Relaxed structures from a DFT study of Ge on Zn's site in ZnS (F-43m)

They can include metastable forms and reference structures, such as a clean host or a free molecule. Learned potentials proposed many of the starting structures, and made any amorphous part.

A periodic cell (GeS128Zn127, charge +2), relaxed in HSE06:
256
Lattice="-10.8506 10.8506 10.8506 10.8506 -10.8506 10.8506 10.8506 10.8506 -10.8506" pbc="T T T"
S 9.551 9.551 -9.551
Zn 10.93 8.083 -8.083
Zn 8.083 10.93 -8.084
S 9.492 6.798 -6.798
S 6.798 9.492 -6.798
Zn 5.431 5.431 -5.431
Zn 10.852 5.423 -5.423
Zn 8.141 8.141 -5.412
Zn 5.423 10.852 -5.423
S 4.07 4.071 -4.071
S 9.491 4.074 -4.074
S 14.923 4.066 -4.067
S 6.784 6.784 -4.073
S 12.203 6.779 -4.067
S 4.074 9.491 -4.074
S 9.492 9.492 -4.06
S 6.779 12.203 -4.067
S 4.066 14.923 -4.067
Zn 5.454 2.731 -2.732
Zn 10.849 2.716 -2.716
Zn 16.262 2.709 -2.709
Zn 8.142 5.43 -2.713
Zn 13.563 5.42 -2.709
Zn 2.731 5.454 -2.732
Zn 5.43 8.142 -2.713
Zn 10.853 8.134 -2.7
Zn 2.716 10.849 -2.716
Zn 8.134 10.853 -2.7
Zn 5.42 13.563 -2.709
Zn 2.709 16.262 -2.709
S 4.089 1.355 -1.356
S 9.497 1.358 -1.358
S 14.91 1.358 -1.358
S 1.355 4.09 -1.356
S 6.784 4.071 -1.353
S 12.204 4.07 -1.358
S 4.071 6.784 -1.353
S 9.492 6.78 -1.354
S 1.358 9.497 -1.358
S 6.78 9.492 -1.354
S 4.07 12.204 -1.358
S 1.358 14.91 -1.358
Zn 2.766 2.767 -0.08
Ge -0.001 0 0
Zn 5.469 0 0
Zn 10.85 0 0
Zn 16.232 0 0
Zn 8.151 2.716 -0.003
Zn 13.55 2.716 0.002
Zn 5.427 5.427 -0.002
Zn 10.85 5.425 0
Zn 0 5.469 0
Zn 8.134 8.134 0.001
Zn 2.716 8.151 -0.003
Zn 0 10.85 0
Zn 5.425 10.85 0
Zn 2.716 13.55 0.002
Zn 0 16.232 0
S 1.299 1.299 1.299
S 4.09 -1.356 1.355
S 9.497 -1.358 1.358
S 14.91 -1.358 1.358
S 6.791 1.358 1.358
S 12.204 1.358 1.358
S 17.611 1.355 1.355
S -1.356 4.09 1.355
S 4.052 4.052 1.358
S 9.497 4.07 1.358
S 14.917 4.071 1.353
S 1.358 6.791 1.358
S 6.776 6.776 1.359
S 12.208 6.78 1.353
S -1.359 9.497 1.358
S 4.07 9.497 1.358
S 9.492 9.492 1.353
S 1.358 12.204 1.358
S 6.78 12.208 1.353
S -1.358 14.91 1.358
S 4.071 14.917 1.353
S 1.355 17.611 1.355
Zn 5.454 -2.732 2.731
Zn 10.849 -2.716 2.716
Zn 16.262 -2.709 2.709
Zn 8.151 -0.003 2.716
Zn 13.55 0.002 2.716
Zn 5.439 2.709 2.709
Zn 10.851 2.716 2.716
Zn 16.246 2.731 2.731
Zn 2.709 5.439 2.709
Zn 8.138 5.42 2.708
Zn 13.559 5.43 2.712
Zn -2.732 5.454 2.731
Zn 5.42 8.138 2.708
Zn 10.848 8.134 2.699
Zn -0.003 8.151 2.716
Zn -2.717 10.85 2.716
Zn 8.134 10.848 2.699
Zn 2.716 10.851 2.716
Zn 0.002 13.55 2.716
Zn 5.43 13.559 2.712
Zn 2.731 16.246 2.731
Zn -2.709 16.262 2.709
Zn 2.767 -0.08 2.767
Zn -0.08 2.767 2.767
S 4.07 -4.071 4.071
S 9.491 -4.074 4.074
S 14.923 -4.067 4.066
S 1.355 -1.356 4.09
S 6.784 -1.353 4.071
S 12.204 -1.358 4.07
S -1.356 1.355 4.09
S 4.052 1.358 4.052
S 9.497 1.358 4.07
S 14.917 1.353 4.071
S -4.071 4.071 4.071
S 1.358 4.052 4.052
S 6.778 4.066 4.066
S 12.21 4.074 4.074
S -1.353 6.784 4.071
S 4.066 6.778 4.066
S 9.497 6.779 4.066
S -4.075 9.491 4.074
S 1.358 9.497 4.07
S 6.779 9.497 4.066
S -1.358 12.204 4.07
S 4.074 12.21 4.074
S -4.067 14.923 4.066
S 1.353 14.917 4.071
Zn 5.431 -5.431 5.431
Zn 10.852 -5.423 5.423
Zn 8.142 -2.713 5.43
Zn 13.563 -2.709 5.42
Zn 5.427 -0.002 5.427
Zn 10.85 0 5.425
Zn 2.709 2.709 5.439
Zn 8.138 2.708 5.42
Zn 13.559 2.712 5.43
Zn -5.431 5.431 5.431
Zn -0.002 5.427 5.427
Zn 5.419 5.419 5.419
Zn 10.848 5.423 5.423
Zn -2.713 8.142 5.43
Zn 2.708 8.138 5.421
Zn 8.119 8.119 5.396
Zn 5.423 10.849 5.423
Zn -5.423 10.852 5.423
Zn 0 10.85 5.425
Zn -2.709 13.563 5.42
Zn 2.712 13.559 5.43
Zn 2.731 -2.732 5.454
Zn 0 0 5.469
Zn -2.732 2.731 5.454
S 9.492 -6.798 6.798
S 6.784 -4.073 6.784
S 12.203 -4.067 6.779
S 4.071 -1.353 6.784
S 9.492 -1.354 6.781
S 1.358 1.358 6.791
S 6.776 1.359 6.776
S 12.208 1.353 6.781
S -1.353 4.071 6.784
S 4.066 4.066 6.778
S 9.497 4.066 6.779
S -4.073 6.784 6.784
S 1.359 6.776 6.776
S 6.779 6.78 6.78
S 12.208 6.798 6.798
S -6.799 9.492 6.798
S -1.354 9.492 6.781
S 4.066 9.497 6.779
S 9.495 9.495 6.761
S -4.067 12.203 6.779
S 1.353 12.208 6.781
S 6.798 12.209 6.798
Zn 10.931 -8.083 8.083
Zn 8.141 -5.412 8.141
Zn 5.43 -2.713 8.142
Zn 10.853 -2.7 8.134
Zn 8.134 0.001 8.134
Zn 5.42 2.708 8.138
Zn 10.848 2.699 8.134
Zn -2.713 5.43 8.142
Zn 2.708 5.42 8.138
Zn 8.119 5.396 8.119
Zn -5.412 8.141 8.141
Zn 0.001 8.134 8.134
Zn 5.396 8.119 8.119
Zn 10.77 8.083 8.083
Zn 2.699 10.848 8.134
Zn 8.083 10.771 8.084
Zn -8.084 10.93 8.083
Zn -2.7 10.853 8.134
Zn 2.716 -0.003 8.151
Zn -0.003 2.716 8.151
S 6.798 -6.799 9.492
S 4.074 -4.075 9.491
S 9.492 -4.06 9.492
S 1.358 -1.358 9.497
S 6.78 -1.354 9.492
S -1.358 1.358 9.497
S 4.07 1.358 9.497
S 9.492 1.353 9.492
S -4.075 4.074 9.491
S 1.358 4.07 9.497
S 6.779 4.066 9.497
S -6.799 6.798 9.492
S -1.354 6.781 9.492
S 4.066 6.779 9.497
S 9.495 6.761 9.495
S -4.06 9.492 9.492
S 1.353 9.492 9.492
S 6.761 9.495 9.495
S 9.551 -9.551 9.551
S -9.552 9.551 9.551
Zn 2.716 -2.716 10.849
Zn -2.717 2.716 10.85
Zn 8.134 2.699 10.848
Zn 5.423 5.423 10.849
Zn 2.699 8.134 10.848
Zn 8.084 8.084 10.771
Zn 8.083 -8.084 10.93
Zn 5.423 -5.423 10.852
Zn 8.134 -2.7 10.853
Zn 0 0 10.85
Zn 5.425 0 10.85
Zn 2.716 2.716 10.851
Zn -5.423 5.423 10.852
Zn 0 5.425 10.85
Zn -8.084 8.083 10.931
Zn -2.7 8.134 10.853
S 6.779 -4.067 12.203
S 4.07 -1.358 12.204
S 1.358 1.358 12.204
S 6.78 1.353 12.208
S -1.358 4.07 12.204
S 4.074 4.074 12.21
S -4.067 6.779 12.203
S 1.353 6.781 12.208
S 6.798 6.798 12.209
Zn 2.716 0.002 13.55
Zn 0.002 2.716 13.55
Zn 5.42 -2.709 13.563
Zn 5.43 2.712 13.559
Zn -2.709 5.42 13.563
Zn 2.712 5.43 13.559
S 4.066 -4.067 14.923
S 1.358 -1.358 14.91
S -1.358 1.358 14.91
S 4.071 1.353 14.917
S -4.067 4.066 14.923
S 1.353 4.071 14.917
Zn 0 0 16.231
Zn 2.731 2.731 16.246
Zn 2.709 -2.709 16.262
Zn -2.709 2.709 16.262
S 1.355 1.355 17.611

A periodic cell (GeS128Zn127, charge +1, net moment 1 μB), relaxed in HSE06:
256
Lattice="-10.8506 10.8506 10.8506 10.8506 -10.8506 10.8506 10.8506 10.8506 -10.8506" pbc="T T T"
S 9.456 9.456 -9.456
Zn 10.885 8.094 -8.094
Zn 8.093 10.885 -8.093
S 9.489 6.775 -6.775
S 6.775 9.489 -6.775
Zn 5.427 5.427 -5.427
Zn 10.852 5.416 -5.416
Zn 8.137 8.137 -5.414
Zn 5.416 10.853 -5.416
S 4.069 4.069 -4.069
S 9.492 4.067 -4.067
S 14.918 4.071 -4.071
S 6.78 6.78 -4.067
S 12.205 6.781 -4.068
S 4.067 9.492 -4.067
S 9.493 9.493 -4.066
S 6.781 12.205 -4.068
S 4.07 14.918 -4.071
Zn 5.44 2.722 -2.722
Zn 10.851 2.711 -2.711
Zn 16.264 2.714 -2.714
Zn 2.722 5.44 -2.722
Zn 8.14 5.426 -2.711
Zn 13.562 5.424 -2.71
Zn 5.426 8.141 -2.711
Zn 10.851 8.137 -2.707
Zn 2.711 10.851 -2.711
Zn 8.136 10.852 -2.707
Zn 5.424 13.562 -2.71
Zn 2.714 16.264 -2.714
S 4.077 1.357 -1.357
S 9.495 1.356 -1.356
S 14.916 1.357 -1.357
S 1.357 4.078 -1.357
S 6.783 4.07 -1.354
S 12.206 4.069 -1.357
S 4.07 6.783 -1.354
S 9.494 6.782 -1.355
S 1.356 9.495 -1.356
S 6.782 9.494 -1.355
S 4.069 12.206 -1.357
S 1.357 14.916 -1.357
Ge 0 0 0
Zn 5.445 0 0
Zn 10.851 0 0
Zn 16.256 0 0
Zn 8.144 2.714 -0.001
Zn 13.557 2.714 0.001
Zn 2.757 2.758 -0.034
Zn 0 5.446 0
Zn 5.434 5.435 -0.002
Zn 10.851 5.425 0
Zn 2.714 8.144 -0.001
Zn 8.139 8.14 0
Zn 0 10.851 0
Zn 5.425 10.851 0
Zn 2.714 13.558 0.001
Zn 0 16.256 0
S 4.077 -1.356 1.356
S 9.495 -1.356 1.356
S 14.916 -1.357 1.357
S 1.395 1.395 1.395
S 6.785 1.357 1.357
S 12.207 1.356 1.356
S 17.624 1.357 1.356
S -1.356 4.078 1.356
S 4.076 4.076 1.362
S 9.495 4.069 1.356
S 14.918 4.07 1.354
S 1.357 6.785 1.357
S 6.784 6.784 1.358
S 12.207 6.782 1.355
S -1.356 9.495 1.356
S 4.069 9.495 1.356
S 9.495 9.495 1.356
S 1.356 12.207 1.356
S 6.781 12.207 1.355
S -1.357 14.916 1.357
S 4.07 14.918 1.354
S 1.356 17.624 1.356
Zn 5.44 -2.721 2.721
Zn 10.851 -2.711 2.711
Zn 16.264 -2.714 2.714
Zn 8.144 -0.001 2.714
Zn 13.558 0.001 2.714
Zn 5.437 2.714 2.714
Zn 10.85 2.711 2.711
Zn 16.262 2.722 2.721
Zn -2.722 5.44 2.721
Zn 2.714 5.437 2.714
Zn 8.139 5.424 2.71
Zn 13.561 5.426 2.711
Zn -0.001 8.144 2.714
Zn 5.424 8.14 2.71
Zn 10.85 8.137 2.707
Zn 8.136 10.85 2.707
Zn -2.711 10.851 2.711
Zn 2.711 10.85 2.711
Zn 0.001 13.558 2.714
Zn 5.426 13.561 2.711
Zn -2.714 16.264 2.714
Zn 2.721 16.262 2.721
Zn 2.757 -0.034 2.757
Zn -0.034 2.758 2.757
S 4.069 -4.069 4.069
S 9.492 -4.067 4.067
S 14.917 -4.07 4.07
S 1.356 -1.356 4.077
S 6.783 -1.354 4.07
S 12.206 -1.356 4.069
S -1.356 1.357 4.077
S 4.076 1.362 4.076
S 9.495 1.357 4.069
S 14.918 1.354 4.07
S -4.069 4.069 4.069
S 1.362 4.076 4.076
S 6.784 4.071 4.07
S 12.209 4.067 4.066
S -1.354 6.783 4.07
S 4.07 6.784 4.07
S 9.496 6.781 4.068
S -4.067 9.492 4.067
S 1.357 9.495 4.069
S 6.781 9.496 4.068
S -1.357 12.206 4.069
S 4.067 12.209 4.067
S -4.07 14.918 4.07
S 1.354 14.918 4.07
Zn 5.427 -5.427 5.427
Zn 10.852 -5.416 5.416
Zn 2.721 -2.721 5.44
Zn 8.14 -2.711 5.426
Zn 13.562 -2.71 5.424
Zn 0 0 5.445
Zn 5.434 -0.002 5.434
Zn 10.851 0 5.425
Zn -2.722 2.722 5.44
Zn 2.714 2.714 5.437
Zn 8.139 2.71 5.424
Zn 13.561 2.711 5.426
Zn -5.427 5.427 5.426
Zn -0.002 5.435 5.435
Zn 5.424 5.424 5.424
Zn 10.849 5.416 5.416
Zn -2.711 8.141 5.426
Zn 2.71 8.14 5.424
Zn 8.129 8.129 5.411
Zn 5.416 10.849 5.416
Zn -5.416 10.853 5.416
Zn 0 10.851 5.425
Zn -2.71 13.562 5.424
Zn 2.711 13.561 5.426
S 9.489 -6.775 6.775
S 6.78 -4.067 6.78
S 12.205 -4.068 6.781
S 4.07 -1.354 6.783
S 9.494 -1.355 6.781
S 1.357 1.357 6.785
S 6.784 1.359 6.784
S 12.207 1.355 6.781
S -1.354 4.07 6.783
S 4.07 4.071 6.784
S 9.496 4.068 6.781
S -4.067 6.78 6.78
S 1.358 6.784 6.784
S 6.782 6.782 6.782
S 12.213 6.775 6.775
S -6.775 9.489 6.775
S -1.355 9.494 6.782
S 4.068 9.496 6.781
S 9.494 9.494 6.773
S -4.068 12.205 6.781
S 1.355 12.207 6.781
S 6.775 12.213 6.775
Zn 10.885 -8.094 8.093
Zn 8.137 -5.414 8.137
Zn 5.426 -2.711 8.14
Zn 10.851 -2.707 8.136
Zn 2.714 -0.001 8.144
Zn 8.139 0 8.139
Zn -0.001 2.714 8.144
Zn 5.424 2.71 8.139
Zn 10.85 2.707 8.136
Zn -2.711 5.426 8.14
Zn 2.71 5.424 8.139
Zn 8.129 5.411 8.129
Zn -5.414 8.137 8.137
Zn 0 8.14 8.139
Zn 5.411 8.129 8.129
Zn 10.816 8.093 8.093
Zn 2.707 10.85 8.136
Zn 8.093 10.816 8.093
Zn -8.093 10.885 8.093
Zn -2.707 10.852 8.136
S 9.457 -9.457 9.457
S 6.775 -6.775 9.489
S 4.067 -4.067 9.492
S 9.493 -4.066 9.493
S 1.356 -1.356 9.495
S 6.782 -1.355 9.494
S -1.356 1.356 9.495
S 4.069 1.357 9.495
S 9.495 1.356 9.495
S -4.067 4.067 9.492
S 1.357 4.069 9.495
S 6.781 4.068 9.496
S -6.775 6.775 9.488
S -1.355 6.782 9.494
S 4.068 6.781 9.496
S 9.494 6.773 9.494
S -9.457 9.456 9.456
S -4.066 9.493 9.493
S 1.356 9.495 9.495
S 6.773 9.494 9.494
Zn 8.136 2.707 10.85
Zn 5.416 5.416 10.849
Zn 2.707 8.137 10.85
Zn 8.093 8.093 10.816
Zn 8.094 -8.094 10.885
Zn 5.416 -5.416 10.852
Zn 2.711 -2.711 10.851
Zn 8.136 -2.707 10.851
Zn 0 0 10.85
Zn 5.425 0 10.851
Zn -2.711 2.711 10.851
Zn 2.711 2.711 10.85
Zn -5.416 5.416 10.852
Zn 0 5.425 10.851
Zn -8.094 8.094 10.885
Zn -2.707 8.137 10.851
S 6.781 -4.068 12.205
S 4.069 -1.356 12.206
S 1.356 1.356 12.207
S 6.781 1.355 12.207
S -1.357 4.069 12.206
S 4.066 4.067 12.209
S -4.068 6.781 12.205
S 1.355 6.782 12.207
S 6.775 6.775 12.213
Zn 5.424 -2.71 13.562
Zn 2.714 0.001 13.557
Zn 0.001 2.714 13.557
Zn 5.426 2.711 13.561
Zn -2.71 5.424 13.562
Zn 2.711 5.426 13.561
S 4.07 -4.07 14.917
S 1.357 -1.357 14.916
S -1.357 1.357 14.916
S 4.07 1.354 14.918
S -4.07 4.071 14.918
S 1.354 4.07 14.918
Zn 2.714 -2.714 16.264
Zn 0 0 16.256
Zn -2.714 2.714 16.264
Zn 2.722 2.722 16.261
S 1.356 1.357 17.624

A periodic cell (GeS128Zn127), relaxed in HSE06:
256
Lattice="-10.8506 10.8506 10.8506 10.8506 -10.8506 10.8506 10.8506 10.8506 -10.8506" pbc="T T T"
Ge 8.138 10.852 -8.14
S 9.497 6.781 -6.78
S 6.654 9.369 -6.655
Zn 5.419 5.418 -5.42
Zn 10.852 5.422 -5.424
Zn 8.138 8.093 -5.38
Zn 5.379 10.852 -5.38
S 9.493 4.068 -4.069
S 12.205 6.784 -4.071
S 9.496 9.493 -4.068
S 6.779 12.21 -4.068
S 4.07 14.919 -4.071
S 6.772 6.749 -4.036
S 4.035 9.486 -4.036
Zn 5.427 2.711 -2.712
Zn 16.27 2.719 -2.721
Zn 2.71 5.424 -2.711
Zn 8.14 5.407 -2.694
Zn 13.561 5.428 -2.715
Zn 5.419 8.133 -2.705
Zn 10.852 8.137 -2.709
Zn 2.693 10.854 -2.694
Zn 8.138 10.851 -2.714
Zn 5.423 13.566 -2.709
Zn 2.714 16.275 -2.715
S 4.07 1.357 -1.357
S 9.494 1.355 -1.356
S 1.354 4.068 -1.355
S 12.199 4.075 -1.362
S 9.493 6.782 -1.355
S 6.781 9.494 -1.359
S 4.068 12.207 -1.355
S 1.361 14.913 -1.362
S 6.78 4.058 -1.345
S 4.064 6.777 -1.35
S 1.344 9.494 -1.345
Zn 5.423 0 0
Zn 10.852 0.001 0
Zn 2.716 2.715 -0.002
Zn 8.14 2.706 0.007
Zn 13.555 2.719 -0.006
Zn 0.001 5.43 -0.002
Zn 5.427 5.424 0.002
Zn 10.848 5.427 0.001
Zn 2.711 8.14 0.002
Zn 8.137 8.139 -0.002
Zn -0.008 10.853 0.007
Zn 5.426 10.851 -0.002
Zn 2.714 13.562 0.001
Zn 0.005 16.269 -0.006
S 17.502 1.486 1.228
S -1.227 20.215 1.227
S 14.885 4.104 1.346
S 1.391 17.598 1.346
S 4.066 -1.356 1.355
S 9.496 -1.353 1.359
S 1.357 1.359 1.354
S 6.779 1.354 1.359
S 12.209 1.358 1.355
S -1.355 4.071 1.354
S 4.07 4.07 1.356
S 9.494 4.069 1.358
S 1.357 6.784 1.356
S 6.783 6.783 1.355
S 12.194 6.795 1.355
S -1.36 9.493 1.359
S 4.07 9.497 1.355
S 9.491 9.498 1.354
S 1.355 12.208 1.358
S 6.785 12.204 1.354
S -1.356 14.923 1.355
S 4.081 14.908 1.355
Zn 5.423 -2.711 2.712
Zn 10.852 -2.711 2.713
Zn 2.711 0 2.712
Zn 8.137 0.001 2.712
Zn 13.564 0.001 2.712
Zn 5.423 2.713 2.713
Zn 10.852 2.713 2.712
Zn 0.045 2.759 2.713
Zn 16.229 2.76 2.712
Zn -2.713 5.425 2.712
Zn 2.732 5.445 2.71
Zn 8.138 5.426 2.712
Zn 13.543 5.446 2.715
Zn -0.001 8.137 2.713
Zn 5.432 8.146 2.71
Zn 10.842 8.146 2.714
Zn -2.713 10.851 2.712
Zn 2.712 10.851 2.712
Zn 8.138 10.851 2.712
Zn -0.001 13.566 2.712
Zn 5.433 13.556 2.714
Zn -2.713 16.277 2.712
Zn 2.732 16.256 2.715
Zn 0.046 18.942 2.711
S 4.07 -4.069 4.068
S 9.494 -4.067 4.067
S 1.357 -1.358 4.071
S 6.779 -1.352 4.065
S 12.209 -1.356 4.069
S 4.066 1.358 4.069
S 9.496 1.354 4.065
S 14.918 1.36 4.071
S -4.072 4.071 4.071
S 1.389 4.103 4.078
S 6.781 4.069 4.067
S 12.205 4.07 4.068
S -1.356 6.78 4.069
S 4.081 6.794 4.069
S 9.492 6.783 4.069
S -4.066 9.493 4.065
S 1.355 9.494 4.067
S 6.784 9.498 4.071
S -1.36 12.21 4.065
S 4.07 12.206 4.069
S 9.491 12.205 4.071
S -4.07 14.923 4.069
S 1.357 14.918 4.068
S -1.229 1.485 4.198
Zn 5.427 -5.423 5.423
Zn 2.716 -2.714 5.427
Zn 8.14 -2.704 5.417
Zn 13.555 -2.718 5.431
Zn 5.423 0.001 5.424
Zn 10.852 0 5.424
Zn 2.72 2.719 5.431
Zn 8.135 2.705 5.417
Zn 13.559 2.715 5.427
Zn -5.428 5.43 5.427
Zn 0.005 5.434 5.431
Zn 5.427 5.427 5.423
Zn 10.848 5.425 5.423
Zn -2.713 8.137 5.424
Zn 2.714 8.141 5.423
Zn 8.138 8.139 5.427
Zn -0.008 10.849 5.417
Zn -5.418 10.853 5.417
Zn 5.426 10.852 5.427
Zn -2.714 13.565 5.424
Zn 2.711 13.562 5.423
Zn 0.046 0.001 5.471
Zn -2.713 2.76 5.471
S 9.494 -6.78 6.78
S 6.78 -4.056 6.769
S 12.199 -4.073 6.786
S 4.07 -1.355 6.782
S 9.494 -1.354 6.78
S 1.39 1.366 6.815
S 6.781 1.355 6.78
S 12.205 1.356 6.782
S -1.347 4.104 6.815
S 4.076 4.075 6.786
S 9.495 4.057 6.769
S -4.069 6.784 6.782
S 1.361 6.79 6.786
S 6.782 6.782 6.779
S 12.212 6.777 6.774
S -6.77 9.494 6.769
S -1.359 9.494 6.78
S 4.068 9.495 6.779
S 9.494 9.494 6.784
S -4.068 12.208 6.78
S 1.343 12.209 6.769
S 6.781 12.208 6.784
S -6.787 14.913 6.786
S 4.064 14.925 6.774
Zn 10.851 -8.136 8.134
Zn 8.14 -5.405 8.118
Zn 5.427 -2.71 8.136
Zn 10.848 -2.71 8.139
Zn 8.137 0.001 8.138
Zn 0.005 2.719 8.146
Zn 5.427 2.711 8.139
Zn 10.848 2.711 8.136
Zn 2.714 5.428 8.14
Zn 8.135 5.406 8.117
Zn -5.423 8.14 8.136
Zn -0.002 8.141 8.139
Zn 5.423 8.137 8.134
Zn 10.856 8.133 8.129
Zn 2.692 10.849 8.118
Zn -8.119 10.854 8.118
Zn -2.713 10.851 8.138
Zn 8.137 10.851 8.139
Zn -0.003 13.562 8.136
Zn 2.732 -0.002 8.157
Zn -2.716 5.446 8.157
S 9.496 -9.492 9.493
S 6.772 -6.747 9.46
S 4.064 -4.061 9.489
S 9.494 -4.067 9.493
S 1.357 -1.355 9.496
S 6.783 -1.356 9.495
S -1.356 1.358 9.492
S 4.081 1.358 9.506
S 9.492 1.358 9.495
S -4.069 4.07 9.496
S 1.361 4.075 9.501
S 6.782 4.068 9.493
S 9.503 6.748 9.459
S -6.774 6.777 9.489
S -1.356 6.795 9.506
S 4.07 6.784 9.495
S -9.46 9.485 9.46
S -4.07 9.497 9.495
S 1.354 9.495 9.493
S 6.779 9.492 9.493
S 4.034 12.217 9.46
Zn 8.137 -8.092 10.805
Zn 5.419 -5.417 10.844
Zn -0.001 0.001 10.849
Zn -2.713 2.713 10.849
Zn 5.423 5.422 10.849
Zn -8.13 8.133 10.844
Zn 2.708 8.137 10.849
Zn 8.139 8.092 10.804
Zn -10.805 10.85 10.804
Zn 5.379 10.852 10.804
Zn 2.711 -2.71 10.852
Zn 8.137 -2.714 10.851
Zn 5.432 -0.002 10.858
Zn 2.714 2.712 10.853
Zn 8.138 2.715 10.851
Zn -5.424 5.425 10.852
Zn -0.002 5.427 10.853
Zn -2.715 8.146 10.858
S 6.781 -4.071 12.206
S 4.07 -1.356 12.208
S 1.355 1.355 12.206
S 6.784 1.359 12.21
S -1.358 4.069 12.206
S 4.068 4.068 12.207
S -4.07 6.783 12.208
S 1.354 6.782 12.207
S 6.779 6.781 12.204
S 4.067 9.493 12.204
Zn 5.426 -2.714 13.562
Zn 2.712 0.001 13.563
Zn -0.008 2.706 13.561
Zn 5.426 2.715 13.563
Zn -2.713 5.426 13.563
Zn 2.693 5.407 13.56
Zn 5.38 8.093 13.562
S 4.068 -4.067 14.919
S 1.355 -1.354 14.92
S 4.07 1.358 14.918
S -4.068 4.068 14.92
S 1.344 4.058 14.92
S 4.036 6.749 14.928
Zn 2.714 -2.71 16.273
Zn -0.001 0 16.277
Zn -2.714 2.713 16.277
Zn 2.711 2.711 16.274
Zn -0.003 5.424 16.274
S 1.357 1.357 17.63
